Relaxed structures: R-3m KLaO2(10-14) on Fd-3m MgIn2S4(100)

2 cells of KLaO2(10-14) on 1 of MgIn2S4(100), with [20-2-1] along [011]; the film is strained by +2.8% and +1.4% in the plane and −1.3% along its normal. The learned potential PET-MAD placed the film on the substrate, for up to three pairs of terminations. DFT then relaxed up to 6 Å on each side of the interface, with the rest of the substrate held and the rest of the film rigid, and the same atoms of each slab alone.

The interface (14 In, 14 K, 14 La, 7 Mg, 28 O and 28 S atoms), relaxed in r2SCAN+rVV10:
105
Lattice="7.6116 0 0 0 7.6116 0 0 0 51.2" pbc="T T F"
S 5.643 0.516 6.741
S 2.024 3.241 7.189
In 3.841 1.773 7.513
Mg 6.57 0.063 8.879
In 1.961 3.844 9.63
S 3.935 5.583 9.632
S 7.596 5.63 9.886
S 3.897 1.944 10.048
S 7.507 2.088 9.993
In 5.653 3.881 10.246
Mg 3.842 7.392 11.287
S 1.859 3.844 12.375
In 0.074 1.936 12.577
In 0.106 5.737 12.57
S 1.84 0.024 12.657
S 5.902 3.853 12.722
S 5.882 7.595 12.652
Mg 3.806 3.806 13.928
S 0 1.8 15.201
S 0 5.811 15.201
In 1.903 0 15.274
In 5.709 0 15.274
S 3.806 1.8 15.346
S 3.806 5.811 15.346
Mg 0 3.806 16.619
S 2.006 0 17.892
S 5.606 0 17.892
In 3.806 1.903 17.965
S 2.006 3.806 18.037
S 5.606 3.806 18.037
In 3.806 5.709 17.965
Mg 0 0 19.31
S 3.812 2.057 20.59
S 7.6 2.064 20.562
S 3.804 5.611 20.563
In 1.868 3.881 20.668
In 5.704 3.863 20.692
S 7.573 5.689 20.856
Mg 3.992 7.603 21.906
In 0.023 1.869 23.07
S 1.746 3.772 23.236
S 1.986 0.102 23.335
S 5.806 3.795 23.326
In 7.552 5.819 23.542
S 5.788 0.232 23.556
Mg 3.753 2.54 24.047
In 2.42 7.357 25.947
S 0.232 6.106 25.961
S 3.24 2.051 26.27
K 5.737 0.329 27.51
O 3.409 6.506 27.467
K 5.126 4.372 27.878
La 1.553 5.519 28.833
La 1.569 2.012 28.92
O 0.031 3.684 28.986
O 0.297 7.599 29.027
O 2.974 3.761 29.098
O 1.333 1.851 31.228
O 1.305 5.66 31.199
La 7.252 3.75 31.424
La 7.337 7.55 31.388
K 3.551 3.755 31.533
K 3.611 7.53 31.482
O 5.771 5.662 31.649
O 5.777 1.823 31.663
O 7.115 3.743 33.861
O 7.115 7.548 33.861
K 1.721 1.847 34.047
La 5.53 1.843 34.045
La 5.53 5.648 34.045
K 1.721 5.653 34.047
O 3.937 3.749 34.227
O 3.937 7.555 34.227
O 5.261 1.84 36.462
O 5.261 5.645 36.462
La 3.676 3.745 36.646
K 7.478 3.75 36.649
La 3.676 7.551 36.646
K 7.478 7.556 36.649
O 2.083 1.846 36.829
O 2.083 5.652 36.829
O 3.407 3.743 39.064
O 3.407 7.548 39.064
La 1.822 1.843 39.248
La 1.822 5.648 39.248
K 5.624 1.847 39.25
K 5.624 5.653 39.25
O 0.229 3.749 39.431
O 0.229 7.555 39.431
O 1.585 1.844 41.66
O 1.585 5.65 41.66
K 3.781 3.749 41.82
K 3.781 7.554 41.82
La 0.016 3.749 41.875
La 0.016 7.554 41.875
O 6.008 1.845 42.066
O 6.008 5.651 42.066
O 7.371 3.741 44.207
O 7.371 7.547 44.207
La 5.702 1.85 44.372
O 4.276 3.738 44.438
La 5.702 5.656 44.372
O 4.276 7.543 44.438
K 1.998 1.842 44.517
K 1.998 5.648 44.517

The strained slab of R-3m KLaO2(10-14) alone (14 K, 14 La and 28 O atoms), relaxed in r2SCAN+rVV10:
56
Lattice="7.6116 0 0 0 7.6116 0 0 0 28.8" pbc="T T F"
K 5.441 1.882 6.554
O 3.163 3.786 6.618
K 5.444 5.687 6.553
O 3.163 7.593 6.618
La 1.73 1.886 6.687
La 1.731 5.692 6.688
O 0.08 3.785 6.826
O 0.08 7.589 6.826
O 1.432 1.884 8.983
O 1.432 5.69 8.983
K 3.639 3.788 9.242
La 7.413 3.786 9.176
K 3.637 7.593 9.243
La 7.413 7.592 9.176
O 5.854 1.883 9.374
O 5.854 5.688 9.374
O 7.197 3.782 11.623
O 7.197 7.587 11.623
K 1.803 1.886 11.809
La 5.612 1.882 11.806
K 1.803 5.692 11.809
La 5.612 5.687 11.806
O 4.019 3.788 11.989
O 4.019 7.594 11.989
O 5.343 1.879 14.224
O 5.343 5.684 14.224
La 3.758 3.785 14.408
K 7.56 3.789 14.41
La 3.758 7.59 14.408
K 7.56 7.595 14.41
O 2.165 1.885 14.591
O 2.165 5.691 14.591
O 3.489 3.782 16.826
O 3.489 7.587 16.826
La 1.904 1.882 17.009
K 5.706 1.886 17.012
La 1.904 5.687 17.009
K 5.706 5.692 17.012
O 0.311 3.788 17.192
O 0.311 7.594 17.192
O 1.667 1.883 19.422
O 1.667 5.689 19.422
La 0.097 3.788 19.637
K 3.863 3.788 19.582
La 0.097 7.594 19.637
K 3.863 7.593 19.582
O 6.09 1.885 19.827
O 6.09 5.69 19.827
O 7.452 3.78 21.968
O 7.452 7.586 21.968
La 5.784 1.889 22.134
La 5.784 5.695 22.134
O 4.357 3.777 22.2
O 4.357 7.582 22.2
K 2.079 1.881 22.279
K 2.079 5.687 22.279
